Relaxed surfaces of GeSi3C4 (P-4m2)

Miller indices refer to the conventional cell with roughly a = 3.1 Å, c = 8.8 Å. A slab's termination, or an adsorbate's site, needn't be the most stable one. Unless it was free, the lattice is the bulk crystal's, which may come from another functional.

A (001) slab (16 C, 4 Ge and 12 Si atoms), relaxed in r2SCAN with the first 16 atoms held:
32
Lattice="3.1185 0 0 0 6.2369 0 0 0 30.3423" pbc="T T F"
C 0 1.559 11.254
C 0 4.678 11.254
Si 1.559 1.559 12.333
Si 1.559 4.678 12.333
C 1.559 0 13.397
C 1.559 3.118 13.397
Ge 0 0 14.58
Ge 0 3.118 14.58
C 0 1.559 15.763
C 0 4.678 15.763
Si 1.559 1.559 16.826
Si 1.559 4.678 16.826
C 1.559 0 17.905
C 1.559 3.118 17.905
Si 0 0 18.986
Si 0 3.118 18.986
C 0 2.428 7.172
C 0 3.809 7.172
Si 1.559 1.734 7.966
Si 1.559 4.503 7.966
C 1.559 0 8.877
C 1.559 3.118 9.269
Si 0 0 10.088
Si 0 3.118 10.257
C 0 1.559 20.061
C 0 4.677 20.057
Si 1.559 1.564 21.146
Si 1.559 4.693 21.139
C 1.559 0 22.196
C 1.559 3.121 22.196
Ge 0 0.148 23.432
Ge 0 3.35 23.401

A (001) slab (16 C, 4 Ge and 12 Si atoms), relaxed in r2SCAN:
32
Lattice="4.4102 0 0 0 4.4102 0 0 0 31.5252" pbc="T T F"
Ge 0 0 6.483
C 0.582 0.582 8.27
C 3.828 3.828 8.27
Si 2.205 0 9.173
Si 0 2.205 9.173
C 3.242 1.168 10.275
C 1.168 3.242 10.275
Si 0 0 11.32
Si 2.205 2.205 11.401
C 1.091 1.091 12.441
C 3.319 3.319 12.441
Si 2.205 0 13.519
Si 0 2.205 13.519
C 3.302 1.108 14.581
C 1.108 3.302 14.581
Ge 0 0 15.756
Ge 2.205 2.205 15.769
C 1.097 1.097 16.944
C 3.313 3.313 16.944
Si 2.205 0 18.006
Si 0 2.205 18.006
C 3.296 1.114 19.084
C 1.114 3.296 19.084
Si 0 0 20.124
Si 2.205 2.205 20.205
C 1.037 1.037 21.25
C 3.374 3.374 21.25
Si 2.205 0 22.353
Si 0 2.205 22.353
C 2.788 1.623 23.256
C 1.623 2.788 23.256
Ge 2.205 2.205 25.042

A (100) slab (16 C, 4 Ge and 12 Si atoms), relaxed in r2SCAN with the first 16 atoms held:
32
Lattice="3.1185 0 0 0 8.8126 0 0 0 24.8146" pbc="T T F"
Ge 0 0 10.068
C 1.559 1.183 10.068
Si 0 4.406 10.068
C 1.559 5.487 10.068
Si 1.559 2.246 11.628
C 0 3.326 11.628
Si 1.559 6.566 11.628
C 0 7.63 11.628
Ge 0 0 13.187
C 1.559 1.183 13.187
Si 0 4.406 13.187
C 1.559 5.487 13.187
Si 1.559 2.246 14.746
C 0 3.326 14.746
Si 1.559 6.566 14.746
C 0 7.63 14.746
C 1.559 1.183 6.957
C 1.559 5.409 6.981
Ge 0 0.204 7.139
Si 0 4.585 7.211
Si 1.559 6.544 8.442
C 0 7.59 8.45
Si 1.559 2.237 8.47
C 0 3.282 8.516
C 1.559 1.138 16.331
Si 0 4.407 16.34
C 1.559 5.459 16.313
Ge 0 8.795 16.384
Si 1.559 2.466 17.606
Si 1.559 6.756 17.642
C 0 3.291 17.821
C 0 7.568 17.913

A (110) slab (20 C, 5 Ge and 15 Si atoms), relaxed in r2SCAN with the first 12 atoms held:
40
Lattice="4.4102 0 0 0 8.8126 0 0 0 24.9254" pbc="T T F"
C 1.103 1.183 11.36
C 3.308 3.326 11.36
C 1.103 5.487 11.36
C 3.308 7.63 11.36
Ge 2.205 0 12.463
Si 0 2.246 12.463
Si 2.205 4.406 12.463
Si 0 6.566 12.463
C 3.308 1.183 13.565
C 1.103 3.326 13.565
C 3.308 5.487 13.565
C 1.103 7.63 13.565
C 3.94 3.901 7.252
C 0.47 4.912 7.252
Ge 2.205 0 7.856
Si 2.205 4.406 8.042
Si 0.143 2.239 8.079
Si 4.267 6.573 8.079
C 3.315 1.193 9.08
C 1.095 7.62 9.08
C 1.205 3.281 9.22
C 3.206 5.531 9.22
Ge 0 0 10.202
Si 2.256 2.21 10.276
Si 0 4.406 10.262
Si 2.154 6.602 10.276
Ge 0 0 14.693
Si 2.257 2.265 14.65
Si 0 4.406 14.693
Si 2.153 6.548 14.65
C 1.224 1.21 15.73
C 3.186 7.602 15.73
C 3.35 3.296 15.814
C 1.06 5.517 15.814
Si 0.201 2.256 16.881
Si 2.205 4.406 16.888
Si 4.209 6.557 16.881
Ge 2.205 0 16.969
C 3.989 0.536 17.722
C 0.421 8.277 17.722

A (114) slab (28 C, 7 Ge and 21 Si atoms), relaxed in r2SCAN:
56
Lattice="4.4102 0 0 0 12.4684 0 0 0 23.3663" pbc="T T F"
C 3.401 4.618 6.896
C 3.387 1.518 7.037
C 3.292 7.862 7.031
C 3.368 10.91 7.086
Si 4.232 3.071 7.207
Ge 4.238 6.26 7.168
Si 4.205 9.365 7.306
Si 4.226 12.445 7.291
Si 2.24 1.511 8.485
C 1.174 3.053 8.465
Ge 2.237 4.685 8.478
Si 2.221 7.818 8.541
Si 2.225 10.894 8.536
C 1.143 6.294 8.59
C 1.14 9.354 8.582
C 1.159 12.44 8.56
C 3.326 1.493 10.063
Ge 0.021 3.113 10.116
C 3.322 4.728 10.15
Si 0.013 6.259 10.149
C 3.318 7.798 10.133
C 3.317 10.882 10.132
Si 0.014 12.424 10.124
Si 0.009 9.34 10.154
C 1.134 12.401 11.642
Ge 2.239 1.549 11.683
C 1.134 3.166 11.724
Si 2.234 4.7 11.69
C 1.129 6.241 11.683
Si 2.233 7.783 11.683
C 1.129 9.326 11.683
Si 2.234 10.866 11.676
Si 0.014 3.143 13.242
C 3.317 4.684 13.235
Si 0.009 6.226 13.213
C 3.318 7.769 13.233
Si 0.013 9.307 13.217
C 3.322 10.838 13.217
C 3.326 1.605 13.303
Ge 0.021 12.454 13.251
C 1.159 3.126 14.806
Si 2.225 4.672 14.83
C 1.14 6.212 14.785
Si 2.221 7.748 14.825
C 1.143 9.273 14.776
C 1.174 0.045 14.901
Si 2.24 1.587 14.882
Ge 2.237 10.881 14.888
Si 4.226 3.121 16.075
Si 4.205 6.201 16.061
Si 4.232 0.027 16.159
Ge 4.238 9.306 16.198
C 3.387 1.58 16.329
C 3.368 4.656 16.281
C 3.292 7.704 16.335
C 3.401 10.949 16.47

A (100) slab (32 C, 8 Ge and 24 Si atoms), relaxed in r2SCAN:
64
Lattice="3.1185 0 0 0 17.6252 0 0 0 26.3738" pbc="T T F"
C 0 7.582 6.94
C 0 3.235 6.997
Si 1.559 2.434 7.207
Si 1.559 6.787 7.188
Ge 0 8.995 8.311
C 1.559 1.049 8.437
Si 0 4.404 8.449
C 1.559 5.444 8.474
C 1.559 10.019 8.549
Ge 0 17.562 8.548
C 1.559 14.244 8.576
Si 0 13.389 8.806
C 0 3.296 10.04
Si 1.559 6.602 10.037
C 0 7.643 10.01
Si 1.559 11.031 10.047
Si 1.559 2.223 10.088
C 0 12.103 10.117
Si 1.559 15.337 10.07
C 0 16.395 10.083
C 1.559 1.145 11.614
Si 0 4.396 11.598
C 1.559 5.471 11.583
Ge 0 8.812 11.572
C 1.559 9.987 11.645
Si 0 13.207 11.68
C 1.559 14.294 11.675
Ge 0 17.595 11.657
Si 1.559 6.553 13.145
Si 1.559 2.225 13.185
C 0 3.305 13.15
C 0 7.613 13.152
Si 1.559 11.038 13.189
C 0 12.118 13.223
Si 1.559 15.365 13.229
C 0 16.426 13.222
C 1.559 1.175 14.729
Si 0 4.394 14.694
C 1.559 5.481 14.699
Ge 0 8.782 14.717
Ge 0 -0.001 14.802
C 1.559 9.957 14.76
Si 0 13.209 14.776
C 1.559 14.283 14.79
Si 1.559 2.218 16.327
C 0 3.29 16.256
Si 1.559 6.524 16.304
C 0 7.583 16.291
Si 1.559 11.036 16.285
C 0 12.108 16.334
Si 1.559 15.415 16.337
C 0 16.456 16.364
Si 0 4.577 17.567
C 1.559 1.207 17.824
C 1.559 5.431 17.798
Ge 0 8.75 17.825
C 1.559 9.861 17.937
Si 0 13.217 17.925
C 1.559 14.256 17.899
Ge 0 0.183 18.063
Si 1.559 11.247 19.167
Si 1.559 15.599 19.186
C 0 12.047 19.377
C 0 16.395 19.433
